Relaxed structures: Mg4Cl3FAt4

In Mg4Cl3FAt4, every Mg atom was replaced by Sr or Cd. Each began in the structure of Mg4Cl3FAt4, and the atoms and the lattice relaxed within its symmetry.

Mg4Cl3FAt4 (I-42m), relaxed in BEEF-vdW (VASP):
{"group": "I-42m", "cell": {"a": 6.071, "c": 19.737}, "sites": [["At", "8i", 0.2263, 0.2263, 0.3433], ["Cl", "2a", 0, 0, 0], ["Cl", "4c", 0, 0.5, 0], ["F", "2b", 0, 0, 0.5], ["Mg", "8i", 0.2059, 0.2059, 0.57]]}

Mg4Cl3FAt4 (I-42m), relaxed in r2SCAN+rVV10+SOC (our DFT code):
{"group": "I-42m", "cell": {"a": 5.987, "c": 18.441}, "sites": [["At", "8i", 0.2292, 0.2292, 0.3347], ["Cl", "2a", 0, 0, 0], ["Cl", "4c", 0, 0.5, 0], ["F", "2b", 0, 0, 0.5], ["Mg", "8i", 0.2079, 0.2079, 0.5736]]}

Mg4Cl3FAt4 (I-42m), relaxed in LDA (CP2K):
{"group": "I-42m", "cell": {"a": 5.935, "c": 17.845}, "sites": [["At", "8i", 0.2307, 0.2307, 0.332], ["Cl", "2a", 0, 0, 0], ["Cl", "4c", 0, 0.5, 0], ["F", "2b", 0, 0, 0.5], ["Mg", "8i", 0.2097, 0.2097, 0.5779]]}

Sr4Cl3FAt4 (I-42m), relaxed in rVV10 (our DFT code):
{"group": "I-42m", "cell": {"a": 6.736, "c": 16.943}, "sites": [["At", "8i", 0.2485, 0.2485, 0.8191], ["Cl", "2a", 0, 0, 0], ["Cl", "4c", 0, 0.5, 0], ["F", "2b", 0, 0, 0.5], ["Sr", "8i", 0.2296, 0.2296, 0.5969]]}

Sr4Cl3FAt4 (I-42m), relaxed in r2SCAN+D3(BJ) (our DFT code):
{"group": "I-42m", "cell": {"a": 6.689, "c": 16.932}, "sites": [["At", "8i", 0.2492, 0.2492, 0.8201], ["Cl", "2a", 0, 0, 0], ["Cl", "4c", 0, 0.5, 0], ["F", "2b", 0, 0, 0.5], ["Sr", "8i", 0.2297, 0.2297, 0.5966]]}

Sr4Cl3FAt4 (I-42m), relaxed in BEEF-vdW (VASP):
{"group": "I-42m", "cell": {"a": 6.83, "c": 17.451}, "sites": [["At", "8i", 0.2481, 0.2481, 0.3201], ["Cl", "2a", 0, 0, 0], ["Cl", "4c", 0, 0.5, 0], ["F", "2b", 0, 0, 0.5], ["Sr", "8i", 0.2305, 0.2305, 0.5954]]}

Sr4Cl3FAt4 (I-42m), relaxed in r2SCAN+rVV10+SOC (our DFT code):
{"group": "I-42m", "cell": {"a": 6.695, "c": 16.907}, "sites": [["At", "8i", 0.2484, 0.2484, 0.8196], ["Cl", "2a", 0, 0, 0], ["Cl", "4c", 0, 0.5, 0], ["F", "2b", 0, 0, 0.5], ["Sr", "8i", 0.2294, 0.2294, 0.5964]]}

Cd4Cl3FAt4 (I-42m), relaxed in rVV10 (our DFT code):
{"group": "I-42m", "cell": {"a": 6.235, "c": 18.207}, "sites": [["At", "8i", 0.2279, 0.2279, 0.3281], ["Cd", "8i", 0.2132, 0.2132, 0.5855], ["Cl", "2a", 0, 0, 0], ["Cl", "4c", 0, 0.5, 0], ["F", "2b", 0, 0, 0.5]]}

Cd4Cl3FAt4 (I-42m), relaxed in r2SCAN+D3(BJ) (our DFT code):
{"group": "I-42m", "cell": {"a": 6.136, "c": 18.358}, "sites": [["At", "8i", 0.2278, 0.2278, 0.3316], ["Cd", "8i", 0.2129, 0.2129, 0.5833], ["Cl", "2a", 0, 0, 0], ["Cl", "4c", 0, 0.5, 0], ["F", "2b", 0, 0, 0.5]]}

Cd4Cl3FAt4 (I-42m), relaxed in BEEF-vdW (VASP):
{"group": "I-42m", "cell": {"a": 6.339, "c": 19.648}, "sites": [["At", "8i", 0.2224, 0.2224, 0.338], ["Cd", "8i", 0.209, 0.209, 0.5797], ["Cl", "2a", 0, 0, 0], ["Cl", "4c", 0, 0.5, 0], ["F", "2b", 0, 0, 0.5]]}

Cd4Cl3FAt4 (I-42m), relaxed in r2SCAN+rVV10+SOC (our DFT code):
{"group": "I-42m", "cell": {"a": 6.167, "c": 18.166}, "sites": [["At", "8i", 0.2279, 0.2279, 0.3296], ["Cd", "8i", 0.2132, 0.2132, 0.5836], ["Cl", "2a", 0, 0, 0], ["Cl", "4c", 0, 0.5, 0], ["F", "2b", 0, 0, 0.5]]}

Cd4Cl3FAt4 (I-42m), relaxed in LDA (CP2K):
{"group": "I-42m", "cell": {"a": 6.071, "c": 17.733}, "sites": [["At", "8i", 0.2294, 0.2294, 0.3288], ["Cd", "8i", 0.2159, 0.2159, 0.5858], ["Cl", "2a", 0, 0, 0], ["Cl", "4c", 0, 0.5, 0], ["F", "2b", 0, 0, 0.5]]}
